Relaxed structures: Pm-3m CoGa(111) on P63/mmc NiSb(10-10)

6 cells of CoGa(111) on 4 of NiSb(10-10), with [10-1] along [1-210]; the film is strained by −2.1% and −2.4% in the plane and +1.9% along its normal. The learned potential PET-MAD placed the film on the substrate, for up to three pairs of terminations. DFT then relaxed up to 6 Å on each side of the interface, with the rest of the substrate held and the rest of the film rigid, and the same atoms of each slab alone.

The interface (48 Co, 48 Ga, 32 Ni and 32 Sb atoms), relaxed in r2SCAN+rVV10:
160
Lattice="3.9148 0 0 0 20.406 0 0 0 40.32" pbc="T T F"
Sb 0.001 1.274 7.158
Sb 0.001 6.376 7.158
Sb 0.001 11.477 7.158
Sb 0.001 16.579 7.158
Ni 1.956 0.03 8.318
Ni 1.958 2.518 8.317
Ni 1.956 5.131 8.318
Ni 1.958 7.62 8.317
Ni 1.956 10.233 8.318
Ni 1.958 12.722 8.317
Ni 1.956 15.334 8.318
Ni 1.958 17.823 8.317
Sb 3.914 3.825 9.242
Sb 3.914 8.927 9.242
Sb 3.914 14.028 9.242
Sb 3.914 19.13 9.242
Sb 1.957 1.275 10.518
Sb 1.957 6.377 10.518
Sb 1.957 11.478 10.518
Sb 1.957 16.58 10.518
Ni 0.001 2.559 11.592
Ni 3.914 5.094 11.591
Ni 0.001 7.66 11.592
Ni 3.914 10.195 11.591
Ni 0.001 12.762 11.592
Ni 3.914 15.297 11.591
Ni 0.001 17.863 11.592
Ni 3.914 20.398 11.591
Sb 1.957 3.826 12.712
Sb 1.957 8.928 12.712
Sb 1.957 14.029 12.712
Sb 1.957 19.131 12.712
Sb 0 1.275 13.842
Sb 0 6.377 13.842
Sb 0 11.478 13.842
Sb 0 16.58 13.842
Ni 1.957 2.626 14.9
Ni 1.957 7.641 14.889
Ni 1.958 20.396 14.879
Ni 1.957 12.735 14.967
Ni 1.957 15.289 14.96
Ni 1.958 17.842 14.951
Ni 1.957 10.163 15.068
Ni 1.957 5.159 15.158
Sb 0 19.104 15.992
Sb 0 8.79 16.104
Sb 0 14.011 16.079
Sb 0 3.911 16.227
Sb 1.958 1.308 17.008
Sb 1.958 16.618 17.203
Sb 1.957 11.412 17.342
Sb 1.956 6.117 17.692
Ni 0.001 0.049 18.103
Ni 3.914 2.444 18.237
Ni 3.914 7.656 18.338
Ni 0 12.77 18.296
Ni 0 15.386 18.266
Ni 0.002 17.891 18.349
Ni 3.914 4.924 18.872
Ni 3.913 10.439 18.997
Sb 1.959 19.352 19.09
Sb 1.957 14.11 19.237
Sb 1.956 8.929 19.42
Sb 1.956 2.784 19.714
Co 1.956 11.755 20.625
Co 3.913 1.429 20.712
Co 1.956 4.955 20.774
Co 3.913 14.746 20.795
Co 3.913 8.376 20.855
Ga 3.91 17.05 20.914
Co 1.952 18.312 21.156
Ga 3.913 3.853 21.518
Ga 1.956 7.132 21.545
Ga 3.913 10.652 21.454
Ga 1.955 0.249 21.576
Ga 1.956 13.866 21.816
Co 1.955 2.587 22.368
Co 3.913 6.052 22.435
Co 1.956 9.419 22.414
Co 1.955 16.201 22.405
Co 3.913 12.762 22.538
Co 3.912 19.516 22.469
Ga 3.913 1.429 23.174
Ga 1.955 4.87 23.216
Ga 3.913 8.293 23.245
Ga 1.955 11.626 23.23
Ga 3.912 15.1 23.23
Ga 1.955 18.432 23.399
Co 1.955 0.341 24.114
Co 3.913 3.714 24.065
Co 1.955 7.13 24.11
Co 3.913 10.525 24.099
Co 3.913 17.306 24.142
Co 1.955 13.906 24.179
Ga 1.955 2.593 24.887
Ga 3.913 5.987 24.896
Ga 1.955 9.389 24.906
Ga 3.913 12.779 24.947
Ga 1.955 16.18 24.911
Ga 3.913 19.599 24.915
Co 3.913 1.462 25.742
Co 1.955 4.851 25.744
Co 3.913 8.254 25.753
Co 1.955 11.643 25.767
Co 3.913 15.053 25.764
Co 1.955 18.459 25.799
Ga 1.955 0.318 26.588
Ga 3.913 3.719 26.588
Ga 1.955 7.12 26.588
Ga 3.913 10.521 26.588
Ga 1.955 13.921 26.588
Ga 3.913 17.323 26.588
Co 1.955 2.585 27.423
Co 3.913 5.986 27.423
Co 1.955 9.387 27.423
Co 3.913 12.788 27.423
Co 1.955 16.189 27.423
Co 3.913 19.59 27.423
Ga 3.913 1.45 28.239
Ga 1.955 4.851 28.239
Ga 3.913 8.252 28.239
Ga 1.955 11.653 28.239
Ga 3.913 15.055 28.239
Ga 1.955 18.456 28.239
Co 1.955 0.315 29.058
Co 3.913 3.716 29.058
Co 1.955 7.117 29.058
Co 3.913 10.518 29.058
Co 1.955 13.919 29.058
Co 3.913 17.32 29.058
Ga 1.956 2.583 29.91
Ga 3.913 5.984 29.91
Ga 1.956 9.385 29.91
Ga 3.913 12.786 29.91
Ga 1.956 16.187 29.91
Ga 3.913 19.588 29.91
Co 3.913 1.447 30.683
Co 1.956 4.848 30.683
Co 3.913 8.249 30.683
Co 1.956 11.65 30.683
Co 3.913 15.051 30.683
Co 1.956 18.452 30.683
Ga 1.956 0.313 31.64
Ga 3.913 3.714 31.64
Ga 1.956 7.115 31.64
Ga 3.913 10.516 31.64
Ga 1.956 13.917 31.64
Ga 3.913 17.318 31.64
Co 1.956 2.58 32.333
Co 3.913 5.981 32.333
Co 1.956 9.382 32.333
Co 3.913 12.783 32.333
Co 1.956 16.184 32.333
Co 3.913 19.585 32.333
Ga 3.913 1.444 33.228
Ga 1.955 4.845 33.228
Ga 3.913 8.246 33.228
Ga 1.955 11.647 33.228
Ga 3.913 15.048 33.228
Ga 1.955 18.449 33.228

The strained slab of Pm-3m CoGa(111) alone (48 Co and 48 Ga atoms), relaxed in r2SCAN+rVV10:
96
Lattice="3.9148 0 0 0 20.406 0 0 0 25.6" pbc="T T F"
Co 3.914 1.446 6.65
Co 1.957 4.848 6.65
Co 3.914 8.248 6.65
Co 1.957 11.649 6.65
Co 3.914 15.05 6.65
Co 1.957 18.451 6.649
Ga 1.957 0.312 7.154
Ga 3.914 3.713 7.154
Ga 1.957 7.114 7.154
Ga 3.914 10.515 7.154
Ga 1.957 13.916 7.154
Ga 3.914 17.317 7.154
Co 1.957 2.581 8.127
Co 3.914 5.982 8.127
Co 1.957 9.383 8.127
Co 3.914 12.784 8.127
Co 1.957 16.185 8.127
Co 3.914 19.586 8.127
Ga 3.914 1.448 8.965
Ga 1.957 4.849 8.965
Ga 3.914 8.25 8.965
Ga 1.957 11.651 8.965
Ga 3.914 15.052 8.965
Ga 1.957 18.453 8.965
Co 1.957 0.314 9.81
Co 3.914 3.715 9.81
Co 1.957 7.116 9.81
Co 3.914 10.517 9.81
Co 1.957 13.918 9.81
Co 3.914 17.319 9.81
Ga 1.957 2.582 10.595
Ga 3.914 5.983 10.595
Ga 1.957 9.384 10.595
Ga 3.914 12.785 10.595
Ga 1.957 16.186 10.595
Ga 3.914 19.587 10.595
Co 3.914 1.45 11.466
Co 1.957 4.851 11.466
Co 3.914 8.252 11.466
Co 1.957 11.653 11.466
Co 3.914 15.054 11.466
Co 1.957 18.455 11.466
Ga 1.957 0.317 12.281
Ga 3.914 3.717 12.281
Ga 1.957 7.119 12.281
Ga 3.914 10.52 12.281
Ga 1.957 13.921 12.281
Ga 3.914 17.322 12.281
Co 1.957 2.584 13.115
Co 3.914 5.985 13.115
Co 1.957 9.386 13.115
Co 3.914 12.787 13.115
Co 1.957 16.188 13.115
Co 3.914 19.589 13.115
Ga 3.914 1.45 13.931
Ga 1.957 4.851 13.931
Ga 3.914 8.252 13.931
Ga 1.957 11.652 13.931
Ga 3.914 15.053 13.931
Ga 1.957 18.454 13.931
Co 1.957 0.314 14.75
Co 3.914 3.715 14.75
Co 1.957 7.116 14.75
Co 3.914 10.517 14.75
Co 1.957 13.918 14.75
Co 3.914 17.319 14.75
Ga 1.957 2.582 15.603
Ga 0 5.983 15.603
Ga 1.957 9.384 15.603
Ga 0 12.785 15.603
Ga 1.957 16.186 15.603
Ga 0 19.587 15.603
Co 0 1.446 16.375
Co 1.957 4.847 16.375
Co 0 8.248 16.375
Co 1.957 11.649 16.375
Co 0 15.05 16.375
Co 1.957 18.451 16.375
Ga 1.957 0.312 17.332
Ga 0 3.713 17.332
Ga 1.957 7.114 17.332
Ga 0 10.515 17.332
Ga 1.957 13.916 17.332
Ga 0 17.317 17.332
Co 1.957 2.579 18.026
Co 0 5.98 18.026
Co 1.957 9.381 18.026
Co 0 12.782 18.026
Co 1.957 16.183 18.026
Co 0 19.584 18.026
Ga 3.914 1.443 18.92
Ga 1.957 4.844 18.92
Ga 3.914 8.245 18.92
Ga 1.957 11.646 18.92
Ga 3.914 15.047 18.92
Ga 1.957 18.448 18.92

The interface (48 Co, 48 Ga, 32 Ni and 32 Sb atoms), relaxed in r2SCAN+rVV10:
160
Lattice="3.9148 0 0 0 20.406 0 0 0 40.32" pbc="T T F"
Sb 0.001 1.274 7.156
Sb 0.001 6.376 7.156
Sb 0.001 11.477 7.156
Sb 0.001 16.579 7.156
Ni 1.956 0.03 8.316
Ni 1.958 2.518 8.315
Ni 1.956 5.131 8.316
Ni 1.958 7.62 8.315
Ni 1.956 10.233 8.316
Ni 1.958 12.722 8.315
Ni 1.956 15.334 8.316
Ni 1.958 17.823 8.315
Sb 3.914 3.825 9.24
Sb 3.914 8.927 9.24
Sb 3.914 14.028 9.24
Sb 3.914 19.13 9.24
Sb 1.957 1.275 10.515
Sb 1.957 6.377 10.515
Sb 1.957 11.478 10.515
Sb 1.957 16.58 10.515
Ni 0.001 2.559 11.59
Ni 3.914 5.094 11.589
Ni 0.001 7.66 11.59
Ni 3.914 10.195 11.589
Ni 0.001 12.762 11.59
Ni 3.914 15.297 11.589
Ni 0.001 17.863 11.59
Ni 3.914 20.398 11.589
Sb 1.957 3.826 12.71
Sb 1.957 8.928 12.71
Sb 1.957 14.029 12.71
Sb 1.957 19.131 12.71
Sb 0 1.275 13.84
Sb 0 6.377 13.84
Sb 0 11.478 13.84
Sb 0 16.58 13.84
Ni 1.938 2.529 15.001
Ni 1.935 5.087 14.967
Ni 1.981 7.631 14.965
Ni 1.973 10.167 14.971
Ni 1.977 12.732 15
Ni 1.981 15.29 14.966
Ni 1.934 17.834 14.964
Ni 1.943 20.37 14.972
Sb 3.882 3.835 16.064
Sb 0.028 8.909 16.113
Sb 0.034 14.038 16.064
Sb 3.888 19.112 16.113
Sb 1.988 6.353 17.241
Sb 1.932 16.556 17.24
Sb 1.823 1.076 17.257
Sb 2.095 11.28 17.255
Ni 3.709 2.421 18.131
Ni 0.211 12.624 18.131
Ni 0.083 7.683 18.296
Ni 3.836 17.885 18.295
Ni 3.865 5.063 18.407
Ni 0.055 15.266 18.405
Ni 0.072 10.184 18.7
Ni 3.847 20.387 18.708
Sb 1.683 3.519 19.291
Sb 2.237 13.721 19.291
Sb 2.062 8.835 19.739
Sb 1.857 19.033 19.741
Ga 0.698 6.553 20.268
Ga 3.227 16.755 20.268
Ga 0.721 1.195 20.765
Ga 3.208 11.398 20.763
Ga 3.063 4.675 21.092
Ga 0.863 14.879 21.094
Co 2.764 0.03 21.747
Co 1.163 10.234 21.75
Co 2.753 6.919 21.772
Co 1.174 17.123 21.771
Co 1.035 3.414 21.869
Co 2.892 13.617 21.869
Ga 2.941 2.267 22.522
Ga 3.065 9.108 22.538
Ga 0.986 12.471 22.522
Ga 0.862 19.312 22.539
Ga 0.946 5.736 22.683
Ga 2.981 15.939 22.683
Co 0.95 1.156 23.419
Co 2.977 11.359 23.419
Co 2.937 4.551 23.501
Co 1 7.992 23.48
Co 0.991 14.754 23.502
Co 2.927 18.195 23.48
Ga 2.909 0.036 24.233
Ga 1.018 10.239 24.234
Ga 0.979 3.406 24.284
Ga 2.949 6.853 24.26
Ga 2.948 13.609 24.284
Ga 0.979 17.056 24.26
Co 2.937 2.286 25.116
Co 0.985 5.691 25.138
Co 2.958 9.108 25.125
Co 0.991 12.489 25.117
Co 2.942 15.894 25.138
Co 0.97 19.311 25.125
Ga 0.979 1.156 25.92
Ga 2.942 4.558 25.945
Ga 0.992 7.97 25.927
Ga 2.949 11.359 25.92
Ga 0.985 14.761 25.945
Ga 2.936 18.173 25.927
Co 2.942 0.025 26.774
Co 0.985 3.426 26.774
Co 2.942 6.827 26.774
Co 0.985 10.229 26.774
Co 2.942 13.629 26.774
Co 0.985 17.03 26.774
Ga 2.942 2.293 27.608
Ga 0.985 5.694 27.608
Ga 2.942 9.095 27.608
Ga 0.985 12.496 27.608
Ga 2.942 15.897 27.608
Ga 0.985 19.298 27.608
Co 0.985 1.157 28.413
Co 2.942 4.558 28.413
Co 0.985 7.959 28.413
Co 2.942 11.36 28.413
Co 0.985 14.761 28.413
Co 2.942 18.162 28.413
Ga 2.942 0.024 29.269
Ga 0.985 3.425 29.269
Ga 2.942 6.826 29.269
Ga 0.985 10.227 29.269
Ga 2.942 13.628 29.269
Ga 0.985 17.029 29.269
Co 2.942 2.289 30.059
Co 0.985 5.69 30.059
Co 2.942 9.091 30.059
Co 0.985 12.492 30.059
Co 2.942 15.893 30.059
Co 0.985 19.294 30.059
Ga 0.985 1.155 30.898
Ga 2.942 4.556 30.898
Ga 0.985 7.957 30.898
Ga 2.942 11.358 30.898
Ga 0.985 14.759 30.898
Ga 2.942 18.16 30.898
Co 2.942 0.02 31.716
Co 0.985 3.421 31.716
Co 2.942 6.822 31.716
Co 0.985 10.223 31.716
Co 2.942 13.624 31.716
Co 0.985 17.025 31.716
Ga 2.943 2.288 32.699
Ga 0.986 5.689 32.699
Ga 2.943 9.091 32.699
Ga 0.986 12.492 32.699
Ga 2.943 15.893 32.699
Ga 0.986 19.294 32.699
Co 0.986 1.152 33.207
Co 2.943 4.553 33.207
Co 0.986 7.954 33.207
Co 2.943 11.355 33.207
Co 0.986 14.756 33.207
Co 2.943 18.157 33.207

The strained slab of Pm-3m CoGa(111) alone (48 Co and 48 Ga atoms), relaxed in r2SCAN+rVV10:
96
Lattice="3.9148 0 0 0 20.406 0 0 0 25.6" pbc="T T F"
Ga 0.985 1.006 6.615
Ga 2.943 4.407 6.615
Ga 0.985 7.808 6.615
Ga 2.943 11.209 6.615
Ga 0.985 14.61 6.615
Ga 2.943 18.011 6.615
Co 0.985 3.279 7.578
Co 2.943 6.68 7.578
Co 0.985 10.081 7.578
Co 2.943 13.482 7.578
Co 0.985 16.883 7.578
Co 2.943 20.284 7.578
Ga 2.943 2.147 8.194
Ga 0.985 5.548 8.194
Ga 2.943 8.949 8.194
Ga 0.985 12.35 8.194
Ga 2.943 15.751 8.194
Ga 0.985 19.152 8.194
Co 0.985 1.008 9.208
Co 2.943 4.409 9.208
Co 0.985 7.81 9.208
Co 2.943 11.211 9.208
Co 0.985 14.612 9.208
Co 2.943 18.013 9.208
Ga 0.985 3.278 9.974
Ga 2.943 6.679 9.974
Ga 0.985 10.08 9.974
Ga 2.943 13.481 9.974
Ga 0.985 16.882 9.974
Ga 2.943 20.283 9.974
Co 2.943 2.143 10.845
Co 0.985 5.544 10.845
Co 2.943 8.945 10.845
Co 0.985 12.346 10.845
Co 2.943 15.747 10.845
Co 0.985 19.148 10.845
Ga 0.985 1.011 11.643
Ga 2.943 4.412 11.643
Ga 0.985 7.813 11.643
Ga 2.943 11.214 11.643
Ga 0.985 14.615 11.643
Ga 2.943 18.016 11.643
Co 0.985 3.279 12.487
Co 2.943 6.68 12.487
Co 0.985 10.081 12.487
Co 2.943 13.482 12.487
Co 0.985 16.883 12.487
Co 2.943 20.284 12.487
Ga 2.943 2.145 13.322
Ga 0.985 5.546 13.322
Ga 2.943 8.947 13.322
Ga 0.985 12.348 13.322
Ga 2.943 15.749 13.322
Ga 0.985 19.15 13.322
Co 0.985 1.01 14.126
Co 2.943 4.411 14.126
Co 0.985 7.812 14.126
Co 2.943 11.213 14.126
Co 0.985 14.614 14.126
Co 2.943 18.015 14.126
Ga 0.985 3.277 14.983
Ga 2.943 6.678 14.983
Ga 0.985 10.079 14.983
Ga 2.943 13.48 14.983
Ga 0.985 16.881 14.983
Ga 2.943 20.282 14.983
Co 2.943 2.142 15.772
Co 0.985 5.543 15.772
Co 2.943 8.944 15.772
Co 0.985 12.345 15.772
Co 2.943 15.745 15.772
Co 0.985 19.146 15.772
Ga 0.985 1.008 16.612
Ga 2.943 4.409 16.612
Ga 0.985 7.81 16.612
Ga 2.943 11.211 16.612
Ga 0.985 14.612 16.612
Ga 2.943 18.013 16.612
Co 0.985 3.273 17.429
Co 2.942 6.674 17.429
Co 0.985 10.075 17.429
Co 2.942 13.476 17.429
Co 0.985 16.877 17.429
Co 2.942 20.278 17.429
Ga 2.944 2.141 18.413
Ga 0.987 5.542 18.413
Ga 2.944 8.943 18.413
Ga 0.987 12.344 18.413
Ga 2.944 15.745 18.413
Ga 0.987 19.146 18.413
Co 0.986 1.004 18.92
Co 2.944 4.405 18.92
Co 0.986 7.806 18.92
Co 2.944 11.207 18.92
Co 0.986 14.608 18.92
Co 2.944 18.009 18.92
